Computed properties of Sr3Mg2P4 (C2/m)

Sr3Mg2P4 was built from Ba3Mg2As4 (C2/m; itself a constructed crystal) by replacing Ba by Sr, then replacing As by P.

We optimised the atoms and lattice with plane-wave r2SCAN in VASP, keeping the symmetry. We then ran the hybrid HSE06 (VASP) on the result. For comparison we relaxed it with PBEsol (VASP) and the machine-learned potential MACE-MPA-0.

Computing times, on virtual CPUs of a shared AMD EPYC server
Method | k-points | One run
r2SCAN (VASP) | 7×5×7 | not given
r2SCAN (GPAW) | 7×5×7 | 28 min on 8 CPUs
PBEsol (VASP) | 7×5×7 | not given
HSE06 (VASP) | 4×3×4 | not given
MACE-MPA-0 | n/a | under 1 s on 1 CPU
One run is the wall time to compute the 9-atom cell from scratch, at fixed geometry with those k-points, plus any analysis of its bands, orbitals and charges, which differs between methods.

The formation energy's elemental references include orthorhombic P.

{"space_group": "C2/m (No. 12)", "abc_angstrom": [16.022, 4.337, 6.848], "angles": [90, 111.9, 90], "sites": [["Mg", "4i", 0.3249, 0, 0.023], ["P", "4i", 0.2071, 0, 0.1921], ["P", "4i", 0.4892, 0, 0.3268], ["Sr", "2a", 0, 0, 0], ["Sr", "4i", 0.1398, 0, 0.5601]]}

Band gap (eV): r2SCAN gives 0.07, HSE06 gives 0.48, PBEsol gives 0.00
Formation energy (eV/atom): r2SCAN gives −1.146, PBEsol gives −0.982, MACE-MPA-0 gives −0.965
Volume per atom (Å³): r2SCAN gives 24.52, PBEsol gives 23.86, MACE-MPA-0 gives 24.59
Bulk modulus (GPa): MACE-MPA-0 gives 50

The r2SCAN gap is so narrow that the bands may be crossed or inverted.

At 0 K, MACE-MPA-0 finds no imaginary vibration in a supercell of 36 atoms.